Relaxed point defects in LaSiTe3 (P21/c)

Each is one defect in a periodic cell, named by the atoms that it adds and removes. Nearby atoms may have rearranged, and its site needn't be the most stable one. Unless it was free, the lattice is the bulk crystal's, which may come from another functional.

La in place of one Te atom (La13Si12Te35, charge +3), loosely relaxed in r2SCAN+rVV10:
60
Lattice="-7.3719 8.4624 0.0007 -7.6982 0 -10.2878 -7.0456 -8.4624 10.2893" pbc="T T T"
Te -10.254 2.567 -9.636
La -11.02 5.231 -7.813
La -7.842 1.223 -7.594
Te -14.121 3.951 -7.356
Si -11.764 0.657 -5.955
Te -10.306 2.697 -5.766
Te -8.575 -1.432 -5.605
Te -13.908 1.255 -4.786
Te -12.302 -2.805 -4.46
Si -10.751 -0.828 -4.493
Si -10.618 7.827 -4.484
Te -6.429 1.751 -4.446
Te -12.39 6.134 -3.829
Te -15.569 4.362 -2.965
La -12.048 3.054 -2.853
Te -8.71 4.729 -2.795
La -14.633 -1.199 -2.588
La -11.274 -5.336 -2.515
La -7.628 -0.829 -2.546
Te -2.414 0.454 -2.377
Te -17.661 0.032 -2.298
Te -10.514 0.298 -2.266
La -10.972 6.371 -0.812
Te -13.744 1.385 -0.712
Te -13.551 -6.879 -0.556
Si -15.279 -5.067 -0.619
Te -12.229 -2.677 -0.647
Te -6.549 1.642 -0.598
Si -15.1 3.504 -0.644
Si -8.151 3.593 -0.643
Si -6.37 -3.348 0.365
Te -10.436 3.211 0.37
Te -8.386 -1.729 0.526
Te -9.788 -5.792 0.564
Si -14.251 -3.424 0.625
Te -15.886 -1.536 0.621
Si -6.908 4.99 0.724
Te -8.403 7.015 0.931
Te -4.707 -0.553 2.186
Te -11.796 -0.173 2.175
Te -19.425 -0.28 2.434
La -10.699 -3.241 2.479
La -7.695 0.825 2.524
La -14.863 1.07 2.547
Te -6.088 -4.441 2.663
Te -13.746 -4.311 2.889
La -10.359 5.091 3.074
Te -9.765 -5.766 4.452
Te -8.379 -1.834 4.482
Te -15.817 -1.632 4.48
Si -11.431 0.646 4.483
Si -11.485 -7.562 4.555
Te -9.656 2.414 4.625
Si -10.383 -0.976 5.745
Te -13.389 1.637 5.694
Te -12.06 -2.834 5.754
Te -8.131 -4.153 7.423
La -13.879 -0.954 7.671
La -11.147 -5.239 7.784
Te -11.93 -2.68 9.764

La in place of one Te atom (La13Si12Te35, charge -1), relaxed in r2SCAN+rVV10:
60
Lattice="-7.3719 8.4624 0.0007 -7.6982 0 -10.2878 -7.0456 -8.4624 10.2893" pbc="T T T"
Te -10.167 2.549 -9.587
La -11.103 5.2 -7.802
La -7.937 1.191 -7.604
Te -14.245 4.002 -7.439
Si -12.029 0.998 -6.144
Te -10.265 2.842 -5.662
Te -8.644 -1.226 -5.523
Si -10.975 -0.606 -4.725
Te -12.281 -2.78 -4.561
Te -6.457 1.869 -4.474
Si -10.677 7.786 -4.47
Te -13.977 1.489 -4.442
Te -12.533 6.21 -3.764
Te -15.808 4.678 -2.835
La -11.838 3.153 -2.744
Te -8.792 4.915 -2.741
La -11.296 -5.299 -2.612
La -14.522 -1.121 -2.573
La -7.672 -0.465 -2.353
Te -17.732 0.025 -2.297
Te -10.742 0.212 -2.336
Si -8.301 3.082 -0.958
La -3.729 -1.797 -0.743
Te -13.877 1.541 -0.695
Te -13.504 -6.835 -0.556
Si -15.245 -5.054 -0.609
Te -12.232 -2.694 -0.65
Si -15.246 3.66 -0.598
Te -5.58 0.985 -0.521
Te -10.572 3.397 0.321
Si -6.443 -3.246 0.406
Si -7.068 4.622 0.432
Te -9.939 -5.753 0.561
Si -14.24 -3.421 0.644
Te -15.921 -1.571 0.578
Te -8.421 -1.538 0.692
Te -8.253 6.894 0.722
Te -4.487 -1.201 2.212
Te -11.996 -0.252 2.171
La -10.643 -3.186 2.526
Te -19.501 -0.291 2.492
La -14.965 1.102 2.481
Te -6.208 -4.494 2.638
La -6.977 0.757 2.686
Te -13.704 -4.339 2.884
La -10.017 4.991 3.052
Te -15.964 -1.618 4.341
Te -9.783 -5.754 4.449
Si -11.452 0.591 4.436
Te -9.59 2.234 4.503
Si -11.505 -7.55 4.595
Te -8.32 -1.813 4.578
Si -10.4 -1.001 5.738
Te -13.382 1.541 5.705
Te -12.039 -2.889 5.788
Te -8.101 -4.113 7.448
Te -9.226 -8.022 7.766
La -11.081 -5.413 7.786
La -13.733 -1.031 7.847
Te -11.898 -2.96 9.781

La in place of one Te atom (La13Si12Te35, charge -3, atomic moments summing to 0.8 μB), relaxed in r2SCAN+rVV10:
60
Lattice="-7.3719 8.4624 0.0007 -7.6982 0 -10.2878 -7.0456 -8.4624 10.2893" pbc="T T T"
Te -10.24 2.779 -9.452
La -7.971 1.133 -7.612
La -11.023 5.343 -7.494
Te -14.103 4.089 -7.408
Si -12.112 0.961 -6.137
Te -8.765 -1.481 -5.743
Te -10.231 2.671 -5.696
Si -10.977 -0.663 -4.802
Te -12.414 -2.733 -4.611
Te -6.47 1.689 -4.488
Te -13.97 1.508 -4.366
Te -12.587 5.492 -4.262
Si -10.72 7.607 -4.045
Te -16.044 4.45 -2.83
La -7.359 -1.017 -2.675
Te -8.737 4.599 -2.739
La -11.516 -5.319 -2.594
La -11.644 2.94 -2.599
La -14.471 -1.069 -2.535
Te -10.372 0.064 -2.458
Te -17.531 0.167 -2.281
La -11.116 6.579 -1.356
Te -6.269 1.549 -0.684
Si -7.994 3.396 -0.653
Te -12.199 -2.682 -0.593
Te -13.786 1.472 -0.581
Si -15.245 3.549 -0.637
Te -13.627 -6.895 -0.532
Si -15.291 -5.01 -0.541
Si -6.352 -3.338 0.164
Te -9.875 -5.815 0.628
Te -8.28 -1.612 0.592
Te -9.979 2.544 0.584
Si -6.855 4.973 0.596
Si -14.212 -3.42 0.716
Te -8.458 6.9 0.665
Te -15.877 -1.559 0.755
Te -4.52 -0.811 1.66
Te -12.025 -0.305 2.301
Te -6.187 -4.461 2.513
La -10.588 -3.221 2.53
Te -19.399 -0.2 2.537
La -7.091 0.865 2.64
La -14.985 1.096 2.621
La -10.497 5.07 2.69
Te -13.637 -4.419 2.914
Te -9.834 -5.767 4.548
Te -8.362 -1.713 4.541
Si -11.422 0.728 4.482
Te -9.691 2.5 4.54
Te -15.843 -1.477 4.618
Si -11.413 -7.743 4.796
Te -13.442 1.587 5.707
Te -12.04 -2.711 5.797
Si -10.364 -0.854 5.793
Te -8.101 -3.977 7.524
La -14.199 -1.015 7.689
La -11.147 -5.178 7.779
Te -9.284 -7.614 7.976
Te -11.868 -2.575 9.746

La in place of one Te atom (La13Si12Te35, charge +2, atomic moments summing to 0.4 μB), relaxed in r2SCAN+rVV10:
60
Lattice="-7.3719 8.4624 0.0007 -7.6982 0 -10.2878 -7.0456 -8.4624 10.2893" pbc="T T T"
Te -10.252 2.586 -9.626
La -11.017 5.232 -7.767
La -7.858 1.184 -7.615
Te -14.079 3.978 -7.355
Si -11.788 0.682 -5.934
Te -10.261 2.678 -5.765
Te -8.603 -1.479 -5.65
Te -13.904 1.338 -4.759
Te -12.334 -2.785 -4.464
Si -10.755 -0.833 -4.514
Te -6.428 1.724 -4.474
Si -10.647 7.815 -4.499
Te -12.374 6.064 -3.921
Te -15.645 4.389 -2.928
La -11.846 3.05 -2.768
Te -8.703 4.655 -2.777
La -14.615 -1.16 -2.602
La -7.567 -0.882 -2.569
La -11.308 -5.326 -2.523
Te -17.623 0.062 -2.298
Te -10.451 0.239 -2.266
Te -2.523 0.399 -2.344
La -11.005 6.236 -0.873
Te -13.731 1.409 -0.702
Te -13.583 -6.884 -0.57
Si -15.287 -5.052 -0.612
Te -12.237 -2.666 -0.638
Te -6.47 1.624 -0.608
Si -15.124 3.501 -0.636
Si -8.09 3.553 -0.615
Si -6.363 -3.366 0.341
Te -10.323 3.072 0.428
Te -9.82 -5.805 0.565
Si -14.252 -3.423 0.641
Te -8.356 -1.701 0.557
Te -15.892 -1.541 0.635
Si -6.871 5.002 0.721
Te -8.419 6.988 0.833
Te -4.72 -0.492 2.193
Te -11.856 -0.186 2.203
Te -19.4 -0.259 2.4
La -10.686 -3.221 2.473
La -7.705 0.899 2.52
La -14.891 1.073 2.551
Te -6.138 -4.438 2.657
Te -13.729 -4.333 2.895
La -10.482 5.138 2.995
Si -11.468 -7.555 4.531
Te -9.773 -5.729 4.478
Te -8.38 -1.774 4.476
Te -15.804 -1.616 4.499
Si -11.433 0.686 4.486
Te -9.692 2.489 4.613
Si -10.38 -0.933 5.748
Te -13.411 1.601 5.725
Te -12.061 -2.785 5.777
Te -8.143 -4.129 7.432
La -13.96 -0.991 7.716
La -11.156 -5.234 7.774
Te -11.89 -2.66 9.76

La in place of one Te atom (La13Si12Te35, charge -2, atomic moments summing to 0.4 μB), relaxed in r2SCAN+rVV10:
60
Lattice="-7.3719 8.4624 0.0007 -7.6982 0 -10.2878 -7.0456 -8.4624 10.2893" pbc="T T T"
Te -10.17 2.566 -9.599
La -11.098 5.213 -7.784
La -7.964 1.164 -7.616
Te -14.227 4.015 -7.419
Si -12.043 1.02 -6.128
Te -10.237 2.835 -5.698
Te -8.652 -1.222 -5.513
Si -10.985 -0.592 -4.72
Te -12.294 -2.77 -4.568
Te -6.451 1.866 -4.473
Si -10.689 7.781 -4.466
Te -13.985 1.531 -4.393
Te -12.547 6.187 -3.843
Te -15.853 4.689 -2.835
La -11.721 3.184 -2.687
Te -8.729 4.867 -2.747
La -11.309 -5.294 -2.626
La -14.515 -1.085 -2.591
La -7.64 -0.476 -2.345
Te -17.736 0.032 -2.297
Te -10.718 0.2 -2.33
Si -8.287 3.029 -0.919
La -11.139 6.489 -0.812
Te -12.235 -2.687 -0.661
Te -13.877 1.553 -0.68
Te -13.515 -6.843 -0.573
Si -15.244 -5.05 -0.617
Si -15.261 3.66 -0.613
Te -5.573 0.981 -0.523
Si -6.469 -3.234 0.382
Te -10.533 3.338 0.384
Si -7.061 4.603 0.444
Te -9.959 -5.743 0.556
Si -14.233 -3.424 0.64
Te -15.918 -1.577 0.588
Te -8.447 -1.507 0.707
Te -8.27 6.872 0.696
Te -4.412 -1.132 2.185
Te -12.031 -0.259 2.187
La -10.642 -3.175 2.513
Te -19.492 -0.272 2.48
La -14.982 1.123 2.477
Te -6.224 -4.468 2.628
La -6.948 0.768 2.703
Te -13.691 -4.367 2.87
La -10.021 5.013 3.039
Te -15.952 -1.607 4.355
Si -11.462 0.601 4.438
Te -9.789 -5.739 4.454
Te -9.603 2.245 4.504
Si -11.501 -7.548 4.596
Te -8.327 -1.798 4.584
Si -10.41 -0.993 5.739
Te -13.395 1.539 5.708
Te -12.041 -2.886 5.79
Te -8.099 -4.096 7.446
Te -9.263 -8.052 7.794
La -11.08 -5.415 7.796
La -13.765 -1.051 7.847
Te -11.898 -2.955 9.783

La in place of one Te atom (La13Si12Te35, charge -4, atomic moments summing to 0.4 μB), relaxed in r2SCAN+rVV10:
60
Lattice="-7.3719 8.4624 0.0007 -7.6982 0 -10.2878 -7.0456 -8.4624 10.2893" pbc="T T T"
Te -10.203 2.755 -9.419
La -7.927 1.106 -7.612
La -10.971 5.35 -7.508
Te -14.031 4.075 -7.432
Si -12.106 0.97 -6.21
Te -8.814 -1.507 -5.761
Te -10.226 2.69 -5.688
Si -11.013 -0.649 -4.829
Te -12.404 -2.752 -4.605
Te -14.03 1.433 -4.455
Te -6.477 1.654 -4.532
Te -12.588 5.631 -4.318
Si -10.673 7.637 -3.988
Te -15.922 4.418 -2.835
La -7.412 -0.983 -2.663
La -11.842 3.017 -2.731
La -11.435 -5.33 -2.585
Te -8.926 4.589 -2.612
La -14.363 -1.053 -2.487
Te -10.486 0.138 -2.477
Te -17.461 0.165 -2.274
La -11.203 6.7 -1.337
Te -6.249 1.52 -0.724
Si -15.29 -5.055 -0.583
Te -12.166 -2.71 -0.57
Si -8.026 3.329 -0.614
Si -15.157 3.601 -0.581
Te -13.577 -6.904 -0.542
Te -13.701 1.505 -0.55
Si -6.263 -3.255 0.2
Te -9.831 -5.798 0.624
Te -8.3 -1.616 0.589
Si -6.867 4.946 0.582
Si -14.204 -3.468 0.695
Te -15.83 -1.562 0.726
Te -8.461 6.904 0.664
Te -9.85 2.369 0.772
Te -4.619 -0.834 1.743
Te -12.006 -0.295 2.346
La -10.589 -3.222 2.544
Te -19.368 -0.217 2.486
Te -6.243 -4.48 2.562
La -7.181 0.909 2.616
La -14.968 1.089 2.621
La -10.58 5.015 2.605
Te -13.637 -4.429 2.918
Te -9.82 -5.767 4.522
Te -8.38 -1.711 4.509
Si -11.428 0.737 4.531
Te -15.814 -1.465 4.597
Te -9.725 2.544 4.572
Si -11.379 -7.778 4.776
Te -12.05 -2.694 5.791
Si -10.346 -0.853 5.815
Te -13.441 1.589 5.756
Te -8.125 -3.916 7.538
La -11.183 -5.218 7.7
La -14.318 -1.076 7.674
Te -9.222 -7.525 8.001
Te -11.903 -2.616 9.683

Si in place of one La atom (La11Si13Te36, charge +1), loosely relaxed in r2SCAN+rVV10:
60
Lattice="-7.3719 8.4624 0.0007 -7.6982 0 -10.2878 -7.0456 -8.4624 10.2893" pbc="T T T"
Te -10.267 2.509 -9.643
La -11.12 5.189 -7.717
Te -14.143 4.093 -7.397
Si -11.753 0.809 -5.801
Te -10.184 2.737 -5.765
Te -8.636 -1.508 -5.667
Te -13.849 1.52 -4.583
Te -12.416 5.903 -4.559
Si -10.699 7.697 -4.555
Te -12.315 -2.68 -4.457
Si -10.677 -0.753 -4.471
Te -6.352 1.727 -4.376
Te -15.667 4.459 -2.864
Te -8.629 4.476 -2.803
La -11.638 3.227 -2.706
La -11.225 -5.255 -2.61
La -14.509 -1.053 -2.563
La -7.199 -0.943 -2.548
Te -17.557 0.106 -2.285
Te -2.764 0.193 -2.328
Te -10.229 0.278 -2.235
Te -13.657 -6.92 -0.924
Si -15.406 -5.054 -0.646
Te -12.204 -2.718 -0.586
Te -13.646 1.506 -0.618
Si -15.237 3.434 -0.624
Si -8.052 3.564 -0.562
Te -12.161 5.862 -0.619
Te -6.367 1.691 -0.526
Te -9.915 -5.863 0.574
Te -8.473 -1.585 0.645
Si -14.186 -3.581 0.68
Si -6.777 -3.439 0.659
Te -15.822 -1.675 0.679
Te -9.997 2.697 0.726
Si -6.905 5.162 0.683
Te -8.363 7.26 0.768
Si -14.125 -7.445 1.56
Te -11.964 -0.272 2.314
Te -4.648 -0.259 2.307
Te -19.282 -0.085 2.304
La -10.65 -3.248 2.543
La -14.911 1.045 2.553
La -7.619 1.022 2.595
La -10.568 5.326 2.735
Te -13.778 -4.954 2.771
Te -6.217 -4.457 2.864
Te -15.766 -1.616 4.448
Te -9.697 -5.752 4.504
Te -8.372 -1.687 4.534
Si -11.444 0.731 4.538
Si -11.455 -7.525 4.59
Te -9.795 2.62 4.57
Te -12.071 -2.817 5.722
Si -10.402 -0.913 5.781
Te -13.443 1.588 5.79
Te -8.137 -3.998 7.444
La -14.26 -1.14 7.595
La -11.089 -5.289 7.828
Te -11.914 -2.582 9.697

Si in place of one La atom (La11Si13Te36, charge +3), relaxed in r2SCAN+rVV10:
60
Lattice="-7.3719 8.4624 0.0007 -7.6982 0 -10.2878 -7.0456 -8.4624 10.2893" pbc="T T T"
Te -10.346 2.531 -9.717
La -11.117 5.163 -7.779
Te -14.194 4.127 -7.416
Si -11.752 0.817 -5.793
Te -10.155 2.724 -5.829
Te -8.6 -1.454 -5.664
Te -13.837 1.537 -4.581
Te -12.421 5.824 -4.569
Si -10.726 7.661 -4.552
Te -12.295 -2.682 -4.456
Si -10.657 -0.767 -4.442
Te -6.409 1.708 -4.364
Te -15.6 4.449 -2.874
Te -8.662 4.451 -2.809
La -11.194 -5.25 -2.601
La -14.535 -1.087 -2.568
La -11.66 3.194 -2.644
La -7.158 -0.955 -2.502
Te -17.555 0.096 -2.282
Te -2.851 0.123 -2.295
Te -10.202 0.263 -2.216
Te -13.641 -6.926 -0.971
Si -15.418 -5.075 -0.66
Te -12.201 -2.735 -0.569
Te -13.647 1.466 -0.6
Si -15.195 3.433 -0.622
Te -12.122 5.896 -0.597
Te -6.354 1.8 -0.486
Si -8.094 3.65 -0.526
Te -9.871 -5.846 0.582
Te -8.442 -1.587 0.629
Si -14.188 -3.626 0.667
Si -6.738 -3.433 0.677
Te -15.805 -1.706 0.685
Te -10.029 2.713 0.724
Si -6.937 5.292 0.687
Te -8.349 7.422 0.847
Si -13.951 -7.479 1.507
Te -11.937 -0.259 2.302
Te -4.692 -0.268 2.324
Te -19.188 -0.116 2.306
La -10.628 -3.238 2.546
La -14.914 1.028 2.567
La -7.672 1.019 2.601
Te -13.82 -5.087 2.741
La -10.577 5.331 2.754
Te -6.227 -4.461 2.885
Te -15.798 -1.632 4.436
Te -9.727 -5.763 4.518
Te -8.374 -1.68 4.538
Si -11.437 0.736 4.539
Si -11.478 -7.529 4.622
Te -9.784 2.626 4.586
Te -12.109 -2.804 5.689
Si -10.411 -0.913 5.784
Te -13.446 1.596 5.779
Te -8.118 -4.044 7.419
La -14.292 -1.131 7.545
La -11.108 -5.264 7.803
Te -11.957 -2.516 9.659

Si in place of one La atom (La11Si13Te36, charge -1), relaxed in r2SCAN+rVV10:
60
Lattice="-7.3719 8.4624 0.0007 -7.6982 0 -10.2878 -7.0456 -8.4624 10.2893" pbc="T T T"
Te -10.317 2.651 -9.693
Si -7.365 1.015 -8.399
La -11.068 5.268 -7.713
Te -14.056 4.03 -7.432
Si -11.723 0.833 -5.805
Te -10.158 2.757 -5.769
Te -8.619 -1.53 -5.702
Te -13.81 1.539 -4.565
Te -12.308 -2.655 -4.482
Si -10.646 -0.754 -4.505
Te -12.376 5.884 -4.538
Si -10.691 7.727 -4.54
Te -6.344 1.698 -4.409
Te -15.753 4.457 -2.861
Te -8.521 4.45 -2.829
La -11.544 3.229 -2.678
La -11.35 -5.246 -2.57
La -14.516 -1.045 -2.571
La -7.201 -0.977 -2.595
Te -17.526 0.187 -2.281
Te -2.768 0.218 -2.308
Te -10.199 0.27 -2.271
Te -13.695 -6.909 -0.676
Si -15.363 -4.977 -0.602
Te -12.207 -2.641 -0.612
Te -13.64 1.539 -0.634
Te -6.319 1.57 -0.582
Si -15.259 3.446 -0.634
Si -7.955 3.466 -0.613
Te -12.195 5.868 -0.647
Te -9.913 -5.823 0.605
Si -6.801 -3.427 0.642
Te -8.488 -1.572 0.649
Si -6.855 5.064 0.637
Si -14.183 -3.478 0.698
Te -15.817 -1.567 0.684
Te -9.948 2.679 0.677
Te -8.389 7.024 0.696
Te -11.988 -0.214 2.321
Te -4.61 -0.23 2.299
Te -19.342 -0.118 2.282
La -10.734 -3.207 2.563
La -7.593 1.025 2.588
La -14.955 1.071 2.58
La -10.563 5.337 2.655
Te -13.658 -4.677 2.815
Te -6.221 -4.442 2.843
Si -11.468 -7.567 4.53
Te -9.755 -5.737 4.502
Te -15.726 -1.585 4.509
Te -8.371 -1.644 4.53
Si -11.443 0.777 4.539
Te -9.794 2.664 4.545
Te -12.036 -2.717 5.777
Si -10.376 -0.838 5.798
Te -13.439 1.6 5.809
Te -8.084 -4.006 7.437
La -14.253 -1.09 7.712
La -11.081 -5.259 7.792
Te -11.884 -2.587 9.673

Si in place of one La atom (La11Si13Te36, charge -3), loosely relaxed in r2SCAN+rVV10:
60
Lattice="-7.3719 8.4624 0.0007 -7.6982 0 -10.2878 -7.0456 -8.4624 10.2893" pbc="T T T"
Te -10.237 2.787 -9.658
Si -7.397 1.046 -8.344
La -11.005 5.315 -7.706
Te -14.001 3.985 -7.449
Si -11.713 0.818 -5.836
Te -8.606 -1.55 -5.732
Te -10.175 2.757 -5.747
Te -12.315 -2.666 -4.593
Te -13.808 1.481 -4.589
Si -10.641 -0.781 -4.549
Te -12.344 5.913 -4.519
Si -10.658 7.767 -4.494
Te -6.264 1.632 -4.249
Te -15.737 4.405 -2.913
Te -8.519 4.463 -2.829
La -11.551 3.223 -2.702
La -11.401 -5.257 -2.624
La -14.479 -1.101 -2.562
La -7.229 -1.037 -2.573
Te -17.525 0.159 -2.357
Te -2.715 0.25 -2.259
Te -10.197 0.283 -2.326
Te -12.091 -2.687 -0.868
Te -13.646 1.55 -0.671
Si -15.287 3.431 -0.664
Te -12.219 5.829 -0.653
Te -13.685 -6.828 -0.614
Te -6.292 1.523 -0.574
Si -7.93 3.415 -0.641
Si -15.148 -4.718 -0.319
Te -9.946 -5.847 0.551
Si -6.85 -3.435 0.624
Te -8.532 -1.587 0.627
Te -9.923 2.616 0.649
Si -6.852 5.003 0.627
Te -8.438 6.897 0.64
Te -15.866 -1.483 0.69
Si -13.929 -3.199 1.079
Te -4.562 -0.212 2.242
La -11.175 -3.223 2.336
Te -12.077 -0.131 2.276
Te -19.343 -0.106 2.356
La -7.578 0.975 2.583
La -15.06 1.106 2.572
La -10.57 5.307 2.591
Te -6.225 -4.452 2.808
Te -13.819 -5.033 2.976
Te -9.805 -5.621 4.491
Te -8.439 -1.717 4.45
Te -15.704 -1.553 4.546
Si -11.46 0.778 4.497
Te -9.788 2.651 4.495
Si -11.43 -7.526 4.576
Si -10.397 -0.863 5.728
Te -12.099 -2.712 5.765
Te -13.447 1.61 5.791
Te -8.01 -4.006 7.594
La -14.215 -1.046 7.767
La -11.012 -5.218 7.854
Te -11.891 -2.551 9.706

Si in place of one La atom (La11Si13Te36, charge +2, atomic moments summing to 0.6 μB), relaxed in r2SCAN+rVV10:
60
Lattice="-7.3719 8.4624 0.0007 -7.6982 0 -10.2878 -7.0456 -8.4624 10.2893" pbc="T T T"
Te -10.296 2.515 -9.674
La -11.108 5.181 -7.751
Te -14.157 4.103 -7.406
Si -11.755 0.813 -5.802
Te -10.167 2.727 -5.798
Te -8.617 -1.47 -5.677
Te -13.841 1.534 -4.584
Te -12.414 5.866 -4.563
Si -10.711 7.685 -4.55
Te -12.307 -2.685 -4.466
Si -10.671 -0.765 -4.464
Te -6.376 1.717 -4.364
Te -15.641 4.456 -2.876
Te -8.636 4.46 -2.806
La -11.641 3.211 -2.676
La -11.216 -5.257 -2.606
La -14.52 -1.066 -2.569
La -7.186 -0.947 -2.525
Te -17.555 0.102 -2.283
Te -2.802 0.154 -2.305
Te -10.219 0.266 -2.233
Te -13.652 -6.927 -0.937
Si -15.405 -5.063 -0.647
Te -12.201 -2.724 -0.581
Te -13.65 1.492 -0.615
Si -15.222 3.438 -0.63
Te -12.146 5.883 -0.61
Te -6.356 1.73 -0.507
Si -8.068 3.592 -0.545
Te -9.893 -5.855 0.578
Te -8.469 -1.584 0.637
Si -14.184 -3.595 0.68
Si -6.767 -3.431 0.662
Te -15.811 -1.682 0.679
Te -10.014 2.696 0.72
Si -6.916 5.211 0.684
Te -8.359 7.317 0.804
Si -14.056 -7.456 1.548
Te -11.958 -0.267 2.31
Te -4.668 -0.257 2.307
Te -19.246 -0.095 2.31
La -10.647 -3.244 2.544
La -14.915 1.04 2.564
La -7.648 1.018 2.597
La -10.584 5.326 2.73
Te -13.797 -4.995 2.767
Te -6.226 -4.456 2.867
Te -15.781 -1.62 4.446
Te -9.706 -5.754 4.512
Te -8.376 -1.686 4.535
Si -11.445 0.731 4.54
Si -11.465 -7.523 4.607
Te -9.793 2.62 4.573
Te -12.087 -2.814 5.709
Si -10.407 -0.913 5.783
Te -13.446 1.594 5.79
Te -8.123 -4.018 7.436
La -14.267 -1.136 7.577
La -11.088 -5.279 7.825
Te -11.928 -2.553 9.686

Si in place of one La atom (La11Si13Te36, charge -2, atomic moments summing to 0.5 μB), relaxed in r2SCAN+rVV10:
60
Lattice="-7.3719 8.4624 0.0007 -7.6982 0 -10.2878 -7.0456 -8.4624 10.2893" pbc="T T T"
Te -10.273 2.731 -9.669
Si -7.365 1.037 -8.348
La -11.026 5.301 -7.726
Te -14.011 3.996 -7.438
Si -11.713 0.821 -5.826
Te -10.17 2.762 -5.759
Te -8.613 -1.549 -5.718
Te -13.81 1.496 -4.585
Te -12.319 -2.667 -4.535
Si -10.647 -0.775 -4.529
Te -12.351 5.907 -4.537
Si -10.667 7.757 -4.504
Te -6.307 1.673 -4.332
Te -15.749 4.433 -2.896
Te -8.524 4.459 -2.824
La -11.554 3.222 -2.692
La -11.381 -5.26 -2.6
La -14.501 -1.073 -2.565
La -7.218 -1.008 -2.59
Te -17.522 0.167 -2.329
Te -2.739 0.246 -2.271
Te -10.201 0.275 -2.303
Te -12.136 -2.671 -0.743
Te -13.648 1.548 -0.654
Si -15.277 3.443 -0.655
Te -12.212 5.847 -0.654
Te -13.692 -6.862 -0.628
Te -6.3 1.541 -0.586
Si -7.936 3.436 -0.627
Si -15.253 -4.832 -0.455
Te -9.937 -5.834 0.566
Si -6.829 -3.431 0.632
Te -8.511 -1.578 0.631
Si -6.845 5.024 0.637
Te -15.823 -1.515 0.702
Te -9.933 2.643 0.659
Te -8.408 6.946 0.677
Si -14.034 -3.338 0.889
Te -12.057 -0.171 2.298
Te -4.576 -0.224 2.264
Te -19.327 -0.105 2.331
La -10.98 -3.213 2.433
La -7.582 0.994 2.582
La -15.027 1.103 2.577
La -10.562 5.316 2.621
Te -6.215 -4.447 2.821
Te -13.744 -4.876 2.899
Te -9.781 -5.655 4.499
Te -8.428 -1.701 4.469
Te -15.716 -1.56 4.53
Si -11.462 0.772 4.519
Te -9.795 2.647 4.519
Si -11.438 -7.536 4.567
Te -12.079 -2.718 5.775
Si -10.393 -0.859 5.756
Te -13.446 1.607 5.811
Te -8.047 -4.006 7.518
La -11.049 -5.23 7.827
La -14.233 -1.067 7.755
Te -11.884 -2.566 9.692

Si in place of one Te atom (La12Si13Te35, charge +2), relaxed in r2SCAN+rVV10:
60
Lattice="-7.3719 8.4624 0.0007 -7.6982 0 -10.2878 -7.0456 -8.4624 10.2893" pbc="T T T"
Te -10.245 2.565 -9.568
La -7.858 1.078 -7.655
La -11.042 5.251 -7.68
Te -14.05 3.959 -7.406
Te -8.765 -1.471 -5.721
Te -10.156 2.67 -5.703
Si -11.871 0.836 -5.552
Te -12.282 -2.788 -4.54
Te -6.392 1.593 -4.542
Te -12.381 5.838 -4.505
Si -10.685 7.683 -4.448
Si -10.754 -0.778 -4.339
Te -13.776 2.045 -4.219
Te -8.145 4.435 -2.903
Te -16.049 4.7 -2.898
La -14.45 -1.531 -2.559
La -7.223 -0.956 -2.565
La -11.123 3.449 -2.575
La -11.453 -5.306 -2.55
Te -17.238 0.271 -2.305
Te -2.778 0.258 -2.253
Te -10.297 0.276 -2.134
Si -14.645 1.289 -1.826
Si -15.326 3.37 -0.912
Te -13.567 -6.929 -0.56
Te -12.129 -2.762 -0.554
Te -4.777 -2.467 -0.631
Te -6.295 1.526 -0.565
Si -7.865 3.478 -0.612
Si -15.278 -5.096 -0.528
Si -6.72 -3.624 0.45
Te -10.009 2.788 0.535
Te -8.438 -1.763 0.551
Te -17.138 2.567 0.641
Si -14.186 -3.474 0.713
Te -15.765 -1.537 0.67
Si -6.817 5.067 0.702
Te -8.453 6.958 0.676
Te -11.909 -0.159 2.201
Te -19.267 -0.197 2.3
La -7.824 0.977 2.372
Te -4.797 -0.141 2.527
La -10.631 -3.21 2.56
La -10.691 5.388 2.574
Te -6.203 -4.605 2.676
La -14.997 0.952 2.766
Te -13.644 -4.406 2.954
Si -11.358 0.845 4.432
Si -11.4 -7.668 4.518
Te -9.797 -5.741 4.537
Te -8.182 -1.61 4.51
Te -9.723 2.724 4.452
Te -15.723 -1.665 4.617
Si -10.187 -0.722 5.689
Te -13.368 1.59 5.756
Te -11.882 -2.542 5.864
Te -8.179 -4.271 7.488
La -11.242 -5.262 7.737
La -14.199 -0.976 7.759
Te -11.833 -2.609 9.731
